Relaxed structures from a DFT study of Cu on Si's site at the Si core of the basal 90° Shockley partial in SiC (P63mc)

They can include metastable forms and reference structures, such as a clean host or a free molecule. Learned potentials proposed many of the starting structures, and made any amorphous part.

The defect in the dipole's cell (C448CuSi447, charge -1), relaxed in r2SCAN:
896
Lattice="19.5527 -20.1928 -1.5565 17.7566 20.1928 1.5522 0 0 12.3107" pbc="T T T"
Si 8.975 -2.388 -0.185
C 8.89 -5.506 -0.062
C 17.586 -17.965 -0.011
Si 19.371 -17.342 -0.007
C 19.457 -15.449 -0.007
Si 15.924 -14.807 -0.003
Si 21.243 -14.823 -0.01
C 15.967 -12.911 -0.006
C 21.285 -12.92 -0.012
Si 14.198 -12.291 -0.001
Si 19.511 -12.289 -0.009
Si 24.853 -12.308 -0.02
C 14.203 -10.409 -0.007
C 19.521 -10.395 -0.01
C 24.866 -10.397 -0.015
Si 12.426 -9.801 -0.007
Si 17.741 -9.768 -0.008
Si 23.084 -9.754 -0.012
Si 28.432 -9.759 -0.017
C 12.411 -7.922 -0.016
C 17.722 -7.873 -0.009
C 23.077 -7.843 -0.011
C 28.442 -7.831 -0.011
Si 8.884 -7.357 -0.033
Si 14.17 -7.288 -0.01
Si 19.49 -7.241 -0.009
Si 24.858 -7.194 -0.011
Si 30.235 -7.204 -0.019
C 14.131 -5.409 -0.008
C 19.438 -5.35 -0.009
C 24.83 -5.283 -0.007
C 30.262 -5.29 -0.024
Si 10.645 -4.89 -0.018
Si 5.409 -4.813 -0.02
Si 15.875 -4.751 -0.007
Si 21.203 -4.703 -0.011
Si 32.085 -4.693 -0.013
Si 26.62 -4.613 0.026
C 10.654 -3.058 -0.009
C 5.491 -2.926 -0.018
C 15.775 -2.858 -0.001
C 21.089 -2.808 -0.015
C 32.172 -2.797 -0.017
Si 13.99 -2.257 0.002
Si 3.791 -2.238 0.012
Si 19.269 -2.197 -0.009
Si 24.645 -2.107 0.005
Si 30.383 -2.119 -0.041
C 13.786 -0.368 0.026
C 19.058 -0.312 -0.006
C 36.01 -0.304 -0.001
C 26.565 -2.681 0.084
C 4.056 -0.345 0.073
Si 5.933 0.243 0.123
Si 11.992 0.227 0.07
Si 27.17 0.556 0.352
Si 9.407 0.203 1.201
C 8.073 -3.029 1.363
Si 25.082 0.557 1.392
C 8.968 2.095 1.413
C 20.236 -17.979 1.535
C 22.122 -15.465 1.531
C 16.809 -15.434 1.532
Si 18.582 -14.809 1.53
Si 23.92 -14.85 1.522
C 13.321 -12.901 1.536
C 18.624 -12.912 1.529
C 23.954 -12.938 1.521
Si 16.853 -12.286 1.529
Si 22.178 -12.294 1.526
C 11.547 -10.421 1.532
C 16.86 -10.4 1.529
C 22.192 -10.393 1.527
C 27.54 -10.407 1.521
Si 9.773 -9.815 1.527
Si 15.081 -9.783 1.53
Si 20.408 -9.761 1.529
Si 25.76 -9.752 1.524
C 9.764 -7.946 1.513
C 15.063 -7.897 1.528
C 20.393 -7.86 1.529
C 25.763 -7.83 1.527
Si 11.53 -7.331 1.528
Si 16.824 -7.259 1.53
Si 22.168 -7.223 1.528
Si 27.549 -7.184 1.532
C 6.257 -5.456 1.516
C 11.509 -5.467 1.53
C 16.773 -5.372 1.531
C 22.121 -5.328 1.529
C 27.558 -5.266 1.543
Si 8.03 -4.879 1.458
Si 13.242 -4.791 1.53
Si 18.528 -4.726 1.53
Si 23.895 -4.67 1.53
Si 29.386 -4.652 1.53
C 2.889 -2.87 1.542
C 13.169 -2.898 1.541
C 18.414 -2.832 1.531
C 23.78 -2.775 1.532
C 29.458 -2.759 1.529
Si 6.373 -2.359 1.527
Si 11.397 -2.314 1.526
Si 16.612 -2.218 1.54
Si 21.943 -2.17 1.529
Si 33.114 -2.173 1.527
C 21.698 -0.289 1.527
C 33.349 -0.282 1.506
Si 19.898 0.33 1.537
Si 35.155 0.34 1.528
Si 29.949 0.403 1.485
C 14.381 2.177 1.548
C 19.72 2.221 1.538
C 30.137 2.201 1.468
C 24.863 2.399 1.516
Si 5.183 2.797 1.545
Si 10.752 2.756 1.514
Si 16.153 2.821 1.543
Si 21.465 2.866 1.534
C 5.25 4.698 1.536
C 10.687 4.659 1.53
C 16.065 4.712 1.54
C 21.391 4.751 1.541
Si 7.056 5.309 1.508
Si 12.469 5.316 1.538
Si 17.836 5.355 1.54
Si 23.144 5.405 1.548
C 7.078 7.231 1.526
C 12.443 7.226 1.539
C 17.796 7.251 1.542
C 23.114 7.286 1.547
Si 10.654 7.855 1.536
Si 16.012 7.87 1.541
Si 21.34 7.888 1.543
C 10.657 9.772 1.54
C 16.005 9.764 1.543
C 21.326 9.767 1.542
C 26.643 9.772 1.541
Si 14.229 10.402 1.543
Si 19.557 10.397 1.543
Si 24.868 10.38 1.541
C 24.866 12.25 1.536
C 14.251 12.307 1.546
C 19.571 12.288 1.544
Si 16.04 12.93 1.546
Si 21.347 12.899 1.542
C 16.096 14.823 1.549
C 21.389 14.781 1.544
Si 17.891 15.451 1.55
Si 27.667 -2.079 1.596
C 11.157 -0.423 1.592
C 1.346 -0.316 1.553
C 16.393 -0.332 1.556
Si 3.152 0.303 1.569
Si 14.572 0.283 1.581
C 3.356 2.195 1.553
Si 31.823 2.866 1.55
Si 26.622 3.012 1.564
C 31.912 4.763 1.556
C 26.642 4.86 1.563
Si 28.424 5.41 1.585
C 28.422 7.303 1.553
Si 26.653 7.904 1.552
C 18.006 17.347 1.556
Si 16.256 17.996 1.553
C 28.173 -0.234 1.694
C 6.747 -0.523 1.759
C 8.279 -0.528 2.472
Si 8.809 -2.359 2.906
Si 8.883 -7.343 3.046
C 8.879 -5.481 3.021
Si 24.692 -2.108 3.039
C 30.791 -0.255 3.025
C 24.429 -0.226 2.996
Si 22.565 0.367 3.046
Si 7.942 2.719 2.972
C 7.955 4.642 3.026
C 17.582 -17.962 3.069
Si 19.369 -17.34 3.071
C 19.455 -15.447 3.07
Si 15.951 -14.781 3.072
Si 21.241 -14.822 3.068
C 15.98 -12.896 3.072
C 21.283 -12.919 3.066
Si 14.203 -12.29 3.07
Si 19.51 -12.288 3.068
Si 24.855 -12.31 3.058
C 14.205 -10.41 3.07
C 19.521 -10.395 3.068
C 24.867 -10.397 3.063
Si 12.43 -9.803 3.068
Si 17.74 -9.769 3.069
Si 23.085 -9.754 3.066
Si 28.432 -9.758 3.063
C 12.418 -7.931 3.062
C 17.72 -7.875 3.069
C 23.078 -7.842 3.067
C 28.442 -7.83 3.071
Si 14.173 -7.289 3.065
Si 19.489 -7.241 3.068
Si 24.86 -7.194 3.066
Si 30.235 -7.205 3.073
C 14.134 -5.409 3.065
C 19.436 -5.351 3.069
C 24.835 -5.284 3.065
C 30.264 -5.291 3.081
Si 5.41 -4.818 3.065
Si 10.619 -4.835 3.05
Si 15.874 -4.749 3.07
Si 21.201 -4.705 3.067
Si 32.088 -4.696 3.072
Si 26.627 -4.611 3.071
C 5.497 -2.94 3.073
C 10.576 -2.938 3.056
C 15.771 -2.854 3.076
C 21.082 -2.813 3.066
C 32.183 -2.803 3.078
C 26.582 -2.676 3.074
Si 13.981 -2.25 3.084
Si 3.786 -2.247 3.081
Si 19.266 -2.198 3.071
Si 30.411 -2.111 3.072
C 13.7 -0.367 3.139
C 3.974 -0.349 3.111
C 19.049 -0.314 3.07
C 36 -0.301 3.077
Si 5.767 0.24 3.147
Si 0.502 0.323 3.095
Si 17.249 0.311 3.083
Si 32.552 0.372 3.057
C 6.07 2.131 3.068
C 11.662 2.119 3.085
C 17.068 2.204 3.08
C 22.347 2.25 3.077
C 32.72 2.254 3.081
C 27.288 2.358 3.095
Si 2.488 2.831 3.094
Si 13.453 2.781 3.088
Si 18.823 2.844 3.076
Si 24.067 2.933 3.091
Si 34.484 2.869 3.077
C 13.376 4.68 3.079
C 18.737 4.731 3.078
C 24.023 4.805 3.099
C 29.271 4.865 3.137
Si 9.758 5.279 3.064
Si 15.156 5.335 3.08
Si 20.499 5.374 3.08
Si 25.78 5.445 3.108
Si 31.039 5.391 3.1
C 9.758 7.208 3.074
C 15.12 7.238 3.08
C 20.46 7.264 3.081
C 25.765 7.314 3.096
Si 7.978 7.865 3.069
Si 13.332 7.861 3.08
Si 18.682 7.878 3.08
Si 23.993 7.903 3.087
Si 29.304 7.896 3.095
C 13.331 9.767 3.082
C 18.67 9.766 3.081
C 23.98 9.772 3.081
Si 11.553 10.42 3.08
Si 16.897 10.4 3.082
Si 22.21 10.391 3.081
C 11.569 12.342 3.083
C 16.918 12.298 3.084
C 22.216 12.272 3.08
Si 18.699 12.919 3.084
Si 23.99 12.867 3.074
Si 13.367 12.951 3.083
C 13.413 14.847 3.085
C 18.753 14.809 3.087
Si 20.539 15.428 3.085
Si 15.222 15.468 3.087
C 15.329 17.366 3.09
Si 18.911 17.98 3.096
Si 11.822 0.218 3.186
Cu 29.215 2.855 3.153
Si 27.843 0.675 3.317
Si 8.34 0.212 4.293
C 8.058 -3.008 4.496
Si 30.039 0.615 4.483
C 8.796 2.081 4.503
C 20.236 -17.977 4.609
Si 22.039 -17.358 4.612
C 22.121 -15.463 4.605
C 16.812 -15.431 4.613
Si 18.585 -14.808 4.611
Si 23.919 -14.848 4.597
C 13.32 -12.89 4.615
C 18.625 -12.911 4.609
C 23.954 -12.937 4.597
Si 16.855 -12.283 4.61
Si 22.178 -12.294 4.603
C 11.549 -10.41 4.61
C 16.86 -10.398 4.61
C 22.192 -10.392 4.605
C 27.539 -10.409 4.598
Si 9.773 -9.811 4.601
Si 15.082 -9.78 4.608
Si 20.409 -9.76 4.607
Si 25.76 -9.751 4.602
C 9.765 -7.945 4.586
C 15.062 -7.893 4.606
C 20.394 -7.859 4.607
C 25.762 -7.827 4.605
Si 11.529 -7.327 4.591
Si 16.823 -7.259 4.607
Si 22.171 -7.22 4.606
Si 27.545 -7.175 4.61
C 6.257 -5.462 4.598
C 11.508 -5.46 4.583
C 16.772 -5.372 4.609
C 22.128 -5.322 4.605
C 27.537 -5.242 4.62
Si 8.021 -4.87 4.557
Si 13.249 -4.801 4.604
Si 18.527 -4.727 4.608
Si 23.906 -4.662 4.602
Si 29.343 -4.605 4.606
C 2.892 -2.865 4.622
C 13.183 -2.92 4.612
C 18.413 -2.834 4.61
C 23.814 -2.761 4.592
C 29.345 -2.641 4.603
Si 11.416 -2.367 4.626
Si 6.377 -2.3 4.609
Si 16.613 -2.218 4.615
Si 21.955 -2.169 4.598
Si 33.126 -2.17 4.609
C 1.361 -0.316 4.642
C 16.407 -0.332 4.621
C 21.701 -0.29 4.575
C 33.357 -0.281 4.608
Si 14.597 0.285 4.639
Si 19.898 0.329 4.598
Si 35.157 0.342 4.619
Si 25.16 0.418 4.582
C 3.371 2.189 4.636
C 14.396 2.179 4.621
C 19.716 2.221 4.614
C 24.927 2.296 4.646
Si 10.683 2.684 4.598
Si 5.203 2.783 4.628
Si 16.16 2.824 4.618
Si 21.46 2.867 4.614
Si 31.921 2.951 4.624
C 10.654 4.619 4.609
C 5.257 4.688 4.616
C 16.07 4.714 4.618
C 21.388 4.753 4.619
C 31.953 4.815 4.633
Si 7.064 5.295 4.588
Si 12.451 5.295 4.615
Si 17.839 5.357 4.618
Si 23.138 5.418 4.626
Si 28.421 5.43 4.645
C 7.081 7.223 4.604
C 12.435 7.215 4.617
C 17.797 7.252 4.619
C 23.11 7.293 4.625
C 28.415 7.318 4.644
Si 10.652 7.855 4.613
Si 16.013 7.87 4.619
Si 21.338 7.891 4.621
Si 26.65 7.912 4.634
C 10.657 9.773 4.617
C 16.006 9.765 4.62
C 21.325 9.769 4.62
C 26.64 9.776 4.62
Si 14.229 10.405 4.62
Si 19.556 10.397 4.621
Si 24.868 10.384 4.618
C 14.251 12.311 4.622
C 19.57 12.288 4.622
C 24.866 12.256 4.613
Si 16.04 12.932 4.623
Si 21.346 12.898 4.62
C 16.096 14.825 4.625
C 21.388 14.78 4.622
Si 17.891 15.453 4.627
C 18.004 17.35 4.633
Si 16.252 17.997 4.631
Si 27.415 -2.046 4.658
C 6.595 -0.403 4.688
Si 3.18 0.299 4.668
Si 26.648 2.991 4.662
C 26.646 4.846 4.658
C 11.026 -0.536 4.836
C 26.999 -0.192 4.77
C 30.252 2.37 4.773
C 9.484 -0.556 5.513
Si 8.975 -2.388 5.971
C 19.46 -15.448 6.149
Si 21.245 -14.823 6.147
C 15.97 -12.905 6.149
C 21.285 -12.919 6.144
Si 14.202 -12.28 6.149
Si 19.512 -12.288 6.146
Si 24.853 -12.308 6.136
C 14.204 -10.403 6.148
C 19.521 -10.395 6.146
C 24.866 -10.396 6.14
Si 12.428 -9.794 6.147
Si 17.741 -9.767 6.147
Si 23.084 -9.753 6.143
Si 28.433 -9.759 6.138
C 12.412 -7.918 6.14
C 17.721 -7.873 6.147
C 23.078 -7.842 6.145
C 28.442 -7.83 6.144
Si 8.883 -7.355 6.122
Si 14.171 -7.287 6.146
Si 19.49 -7.241 6.146
Si 24.86 -7.193 6.144
Si 30.235 -7.204 6.137
C 8.89 -5.505 6.093
C 14.131 -5.408 6.147
C 19.438 -5.35 6.146
C 24.833 -5.28 6.147
C 30.262 -5.29 6.133
Si 10.645 -4.89 6.137
Si 5.409 -4.812 6.135
Si 15.875 -4.75 6.148
Si 21.203 -4.704 6.143
Si 32.082 -4.687 6.143
C 10.654 -3.058 6.146
C 5.492 -2.926 6.137
C 21.089 -2.809 6.139
C 32.164 -2.783 6.14
Si 19.269 -2.197 6.146
Si 30.373 -2.109 6.127
C 19.058 -0.312 6.148
C 24.266 -0.255 6.084
C 30.628 -0.223 6.084
Si 22.509 0.356 6.118
Si 32.502 0.387 6.127
C 11.688 2.12 6.141
Si 7.953 2.723 6.09
C 7.958 4.645 6.125
Si 9.759 5.283 6.144
Si 7.978 7.864 6.146
C 17.596 -17.965 6.151
Si 19.378 -17.341 6.152
Si 15.938 -14.798 6.15
Si 26.624 -4.606 6.177
C 15.775 -2.858 6.154
C 26.576 -2.665 6.229
Si 13.99 -2.256 6.158
Si 3.791 -2.237 6.167
Si 24.654 -2.108 6.156
C 13.785 -0.368 6.181
C 4.056 -0.345 6.227
C 36.012 -0.302 6.151
Si 11.992 0.227 6.225
Si 0.499 0.325 6.169
Si 17.244 0.31 6.163
C 6.101 2.141 6.184
C 17.065 2.203 6.16
C 22.334 2.248 6.152
C 32.733 2.262 6.174
C 27.521 2.375 6.216
Si 13.464 2.793 6.151
Si 18.823 2.841 6.155
Si 24.052 2.94 6.159
Si 34.498 2.87 6.169
Si 29.287 2.956 6.199
C 13.38 4.687 6.154
C 18.737 4.729 6.157
C 24.017 4.809 6.162
C 29.291 4.827 6.193
Si 15.158 5.338 6.155
Si 20.498 5.374 6.158
Si 25.776 5.447 6.184
Si 31.061 5.421 6.168
C 9.759 7.211 6.151
C 15.122 7.24 6.156
C 20.459 7.264 6.16
C 25.761 7.315 6.174
Si 13.333 7.86 6.154
Si 18.681 7.879 6.159
Si 23.99 7.905 6.165
Si 29.305 7.916 6.168
C 13.333 9.764 6.157
C 18.67 9.766 6.159
C 23.98 9.773 6.158
Si 11.555 10.415 6.157
Si 16.897 10.4 6.159
Si 22.21 10.391 6.159
C 11.574 12.331 6.161
C 16.918 12.298 6.161
C 22.216 12.271 6.158
Si 13.369 12.95 6.163
Si 18.699 12.92 6.161
Si 23.991 12.865 6.153
C 13.418 14.848 6.167
C 18.753 14.81 6.164
Si 20.539 15.431 6.164
Si 15.224 15.468 6.166
C 15.334 17.365 6.17
Si 18.913 17.981 6.176
Si 5.933 0.243 6.278
Si 27.2 0.563 6.521
Si 9.407 0.203 7.357
C 8.073 -3.028 7.519
Si 25.096 0.543 7.55
Si 8.03 -4.878 7.614
C 8.968 2.095 7.568
C 20.242 -17.979 7.692
C 22.123 -15.465 7.687
C 16.808 -15.433 7.689
Si 18.584 -14.809 7.687
Si 23.921 -14.85 7.678
C 13.324 -12.884 7.69
C 18.624 -12.912 7.685
C 23.955 -12.937 7.677
Si 16.854 -12.284 7.687
Si 22.178 -12.294 7.682
C 11.548 -10.412 7.688
C 16.86 -10.399 7.686
C 22.192 -10.393 7.682
C 27.54 -10.407 7.676
Si 9.772 -9.81 7.682
Si 15.082 -9.781 7.687
Si 20.408 -9.761 7.685
Si 25.76 -9.752 7.679
C 9.765 -7.943 7.668
C 15.063 -7.895 7.684
C 20.392 -7.861 7.685
C 25.762 -7.829 7.682
Si 11.53 -7.329 7.684
Si 16.824 -7.259 7.686
Si 22.168 -7.223 7.684
Si 27.549 -7.183 7.686
C 6.257 -5.456 7.672
C 11.51 -5.466 7.686
C 16.773 -5.372 7.687
C 22.121 -5.328 7.683
C 27.557 -5.264 7.696
Si 13.243 -4.79 7.686
Si 18.528 -4.726 7.685
Si 23.895 -4.67 7.683
Si 29.385 -4.654 7.686
C 2.89 -2.87 7.697
C 13.169 -2.898 7.696
C 18.414 -2.833 7.686
C 23.782 -2.777 7.681
C 29.455 -2.761 7.687
Si 6.373 -2.358 7.682
Si 11.397 -2.313 7.681
Si 16.612 -2.218 7.694
Si 21.945 -2.172 7.681
Si 33.118 -2.171 7.683
C 11.156 -0.423 7.747
C 1.347 -0.316 7.707
C 16.393 -0.332 7.711
C 21.703 -0.291 7.674
C 33.363 -0.281 7.657
Si 3.153 0.303 7.724
Si 14.571 0.283 7.736
Si 19.9 0.329 7.688
Si 35.164 0.339 7.682
Si 29.932 0.404 7.689
C 3.357 2.195 7.707
C 14.38 2.177 7.703
C 19.718 2.221 7.694
C 30.087 2.291 7.743
C 24.91 2.391 7.701
Si 5.183 2.797 7.7
Si 10.752 2.756 7.67
Si 16.151 2.821 7.698
Si 21.462 2.867 7.692
Si 31.864 2.893 7.707
Si 26.666 3 7.748
C 5.25 4.698 7.691
C 10.687 4.659 7.685
C 16.064 4.712 7.695
C 21.388 4.752 7.698
C 31.922 4.78 7.708
C 26.659 4.855 7.732
Si 7.057 5.309 7.664
Si 12.468 5.316 7.693
Si 17.835 5.356 7.695
Si 23.141 5.408 7.706
Si 28.425 5.459 7.717
C 7.078 7.231 7.681
C 12.443 7.226 7.694
C 17.795 7.251 7.697
C 23.112 7.287 7.704
C 28.422 7.325 7.71
Si 10.654 7.855 7.692
Si 16.011 7.87 7.697
Si 21.338 7.889 7.699
Si 26.648 7.916 7.708
C 10.657 9.773 7.695
C 16.005 9.765 7.698
C 21.326 9.768 7.698
C 26.642 9.779 7.697
Si 14.228 10.403 7.698
Si 19.556 10.397 7.698
Si 24.867 10.383 7.696
C 14.251 12.308 7.701
C 19.571 12.288 7.699
C 24.865 12.252 7.691
Si 16.04 12.931 7.701
Si 21.347 12.9 7.697
C 16.096 14.824 7.704
C 21.389 14.782 7.699
Si 17.892 15.451 7.705
C 18.006 17.347 7.711
Si 16.256 17.997 7.708
Si 27.666 -2.082 7.757
C 6.746 -0.523 7.915
C 28.162 -0.233 7.892
C 8.279 -0.528 8.627
Si 8.809 -2.359 9.062
C 24.413 -0.233 9.145
Si 7.942 2.719 9.127
C 17.588 -17.965 9.223
Si 19.371 -17.341 9.227
C 19.455 -15.447 9.226
Si 15.945 -14.787 9.23
Si 21.241 -14.822 9.224
C 15.976 -12.9 9.227
C 21.283 -12.919 9.221
Si 14.204 -12.285 9.232
Si 19.509 -12.289 9.225
Si 24.855 -12.31 9.213
C 14.206 -10.408 9.227
C 19.52 -10.395 9.224
C 24.867 -10.397 9.218
Si 12.43 -9.802 9.227
Si 17.74 -9.769 9.226
Si 23.084 -9.754 9.221
Si 28.432 -9.758 9.218
C 12.418 -7.93 9.218
C 17.72 -7.875 9.225
C 23.077 -7.843 9.222
C 28.441 -7.829 9.226
Si 8.883 -7.343 9.203
Si 14.173 -7.289 9.221
Si 19.489 -7.242 9.224
Si 24.859 -7.196 9.221
Si 30.235 -7.205 9.228
C 8.879 -5.481 9.177
C 14.134 -5.409 9.22
C 19.436 -5.352 9.224
C 24.833 -5.286 9.22
C 30.264 -5.292 9.236
Si 5.41 -4.818 9.221
Si 10.619 -4.835 9.206
Si 15.875 -4.749 9.226
Si 21.201 -4.706 9.222
Si 32.089 -4.697 9.229
Si 26.623 -4.616 9.226
C 5.497 -2.94 9.229
C 10.576 -2.938 9.212
C 15.772 -2.854 9.231
C 21.083 -2.814 9.22
C 32.186 -2.806 9.234
C 26.573 -2.685 9.225
Si 3.786 -2.247 9.237
Si 13.981 -2.25 9.24
Si 19.267 -2.199 9.225
Si 24.686 -2.113 9.192
Si 30.415 -2.111 9.224
C 19.049 -0.315 9.222
C 30.825 -0.255 9.169
C 36.006 -0.303 9.232
Si 17.249 0.311 9.237
Si 22.559 0.363 9.196
Si 32.567 0.362 9.211
C 6.07 2.131 9.223
C 11.662 2.119 9.241
C 17.065 2.204 9.234
C 22.349 2.249 9.229
C 32.719 2.253 9.239
Si 13.452 2.781 9.243
Si 18.819 2.844 9.229
Si 24.069 2.933 9.249
Si 34.49 2.869 9.238
C 7.955 4.642 9.181
C 13.375 4.68 9.234
C 18.735 4.731 9.233
Si 9.758 5.279 9.219
Si 15.155 5.335 9.236
Si 20.495 5.376 9.234
Si 31.067 5.431 9.248
C 9.758 7.208 9.229
C 15.12 7.238 9.236
C 20.457 7.265 9.236
C 25.764 7.316 9.25
Si 7.978 7.865 9.224
Si 13.332 7.861 9.235
Si 18.68 7.879 9.236
Si 23.991 7.906 9.242
Si 29.307 7.913 9.248
C 13.331 9.766 9.237
C 18.669 9.766 9.236
C 23.981 9.773 9.236
Si 11.553 10.42 9.235
Si 16.897 10.4 9.237
Si 22.21 10.392 9.236
C 11.569 12.342 9.238
C 16.918 12.298 9.239
C 22.216 12.272 9.236
Si 18.699 12.919 9.239
Si 23.99 12.868 9.23
Si 13.367 12.952 9.238
C 18.754 14.809 9.242
C 13.413 14.85 9.239
Si 20.539 15.428 9.24
Si 15.222 15.469 9.242
C 15.33 17.366 9.245
C 13.701 -0.367 9.294
C 3.974 -0.349 9.267
Si 5.766 0.24 9.302
Si 11.822 0.218 9.342
Si 0.506 0.322 9.25
C 27.523 2.382 9.297
Si 2.492 2.831 9.25
Si 29.28 2.998 9.263
C 24.023 4.805 9.253
C 29.296 4.852 9.253
Si 25.779 5.448 9.264
Si 18.912 17.981 9.251
Si 27.88 0.573 9.597
Si 8.34 0.212 10.449
Si 29.977 0.539 10.628
C 9.766 -7.948 10.741
Si 11.529 -7.328 10.748
C 11.508 -5.461 10.739
Si 8.021 -4.87 10.713
C 8.058 -3.008 10.652
C 23.811 -2.763 10.747
C 21.694 -0.291 10.727
Si 25.118 0.393 10.746
C 8.796 2.081 10.658
Si 7.064 5.295 10.743
C 20.236 -17.978 10.765
Si 22.039 -17.359 10.768
C 22.121 -15.463 10.761
C 16.804 -15.436 10.768
Si 18.58 -14.811 10.767
Si 23.919 -14.848 10.753
C 13.32 -12.898 10.769
C 18.623 -12.913 10.764
C 23.954 -12.937 10.752
Si 16.852 -12.287 10.768
Si 22.178 -12.294 10.759
C 11.548 -10.418 10.765
C 16.859 -10.4 10.766
C 22.192 -10.393 10.76
C 27.539 -10.409 10.754
Si 9.773 -9.814 10.758
Si 15.081 -9.782 10.766
Si 20.408 -9.761 10.762
Si 25.76 -9.751 10.757
C 15.062 -7.894 10.763
C 20.394 -7.859 10.762
C 25.761 -7.828 10.761
Si 16.823 -7.259 10.763
Si 22.17 -7.221 10.761
Si 27.544 -7.176 10.766
C 6.257 -5.462 10.753
C 16.773 -5.372 10.764
C 22.127 -5.323 10.761
C 27.534 -5.245 10.776
Si 13.249 -4.802 10.76
Si 18.527 -4.726 10.764
Si 23.905 -4.664 10.758
Si 29.339 -4.605 10.76
C 2.892 -2.865 10.777
C 13.183 -2.92 10.768
C 18.413 -2.833 10.765
C 29.336 -2.641 10.753
Si 11.416 -2.367 10.781
Si 6.377 -2.3 10.765
Si 16.613 -2.218 10.77
Si 21.953 -2.169 10.752
Si 33.131 -2.175 10.765
Si 27.381 -2.059 10.822
C 6.595 -0.403 10.844
C 1.361 -0.317 10.799
C 16.407 -0.332 10.776
C 33.37 -0.286 10.762
Si 3.18 0.299 10.824
Si 14.597 0.285 10.794
Si 19.894 0.329 10.751
Si 35.162 0.339 10.774
C 3.372 2.189 10.792
C 14.396 2.179 10.777
C 19.71 2.221 10.764
C 24.949 2.29 10.777
C 30.141 2.386 10.774
Si 10.683 2.684 10.753
Si 5.203 2.783 10.784
Si 16.159 2.824 10.774
Si 21.452 2.867 10.762
Si 31.892 2.93 10.784
Si 26.665 2.978 10.823
C 10.654 4.619 10.765
C 5.258 4.688 10.772
C 16.069 4.714 10.773
C 21.385 4.754 10.771
C 26.654 4.839 10.803
C 31.939 4.805 10.784
Si 12.451 5.295 10.77
Si 17.838 5.357 10.773
Si 23.134 5.421 10.777
Si 28.425 5.438 10.807
C 7.081 7.223 10.759
C 12.435 7.215 10.772
C 17.796 7.252 10.774
C 23.108 7.296 10.778
C 28.422 7.311 10.789
Si 10.652 7.855 10.769
Si 16.012 7.87 10.774
Si 21.336 7.892 10.776
Si 26.65 7.912 10.786
C 10.657 9.773 10.772
C 16.006 9.765 10.775
C 21.324 9.77 10.775
C 26.642 9.775 10.774
Si 14.229 10.405 10.775
Si 19.555 10.398 10.776
Si 24.868 10.384 10.774
C 14.251 12.31 10.776
C 19.57 12.288 10.777
C 24.866 12.256 10.768
Si 16.04 12.931 10.778
Si 21.346 12.899 10.776
C 16.096 14.824 10.78
C 21.388 14.78 10.777
Si 17.892 15.452 10.782
C 18.006 17.349 10.788
Si 16.254 17.996 10.786
C 26.891 -0.231 10.943
C 11.026 -0.536 10.991
C 9.484 -0.556 11.668
C 30.66 -0.258 12.208
Si 7.953 2.723 12.246
C 24.234 -0.257 12.251
Si 0.498 0.324 12.326
Si 17.244 0.311 12.319
Si 22.491 0.355 12.277
Si 32.494 0.375 12.275
C 6.101 2.141 12.34
C 11.688 2.12 12.296
C 17.065 2.203 12.315
C 22.324 2.248 12.292
C 32.719 2.255 12.309
Si 13.464 2.793 12.307
Si 18.822 2.841 12.31
Si 24.04 2.941 12.289
Si 34.483 2.865 12.314
C 7.958 4.645 12.281
C 13.38 4.687 12.31
C 18.737 4.729 12.312
C 24.015 4.811 12.305
C 29.288 4.802 12.341
Si 9.759 5.283 12.299
Si 15.159 5.338 12.31
Si 20.498 5.374 12.313
Si 25.775 5.45 12.333
Si 31.054 5.408 12.333
C 9.759 7.211 12.306
C 15.122 7.24 12.312
C 20.459 7.263 12.315
C 25.762 7.316 12.322
Si 7.978 7.864 12.301
Si 13.333 7.859 12.31
Si 18.681 7.879 12.314
Si 23.991 7.905 12.318
Si 29.306 7.905 12.329
C 13.333 9.764 12.312
C 18.67 9.766 12.315
C 23.98 9.773 12.313
Si 11.555 10.415 12.312
Si 16.897 10.4 12.315
Si 22.21 10.391 12.314
C 11.574 12.331 12.316
C 16.917 12.298 12.317
C 22.216 12.271 12.313
Si 13.369 12.947 12.317
Si 18.699 12.92 12.317
Si 23.991 12.864 12.309
C 13.42 14.843 12.321
C 18.753 14.81 12.32
Si 20.539 15.431 12.319
Si 15.226 15.466 12.321
C 15.339 17.362 12.324
Si 18.913 17.981 12.331
C 27.502 2.365 12.366
Si 29.278 2.918 12.357
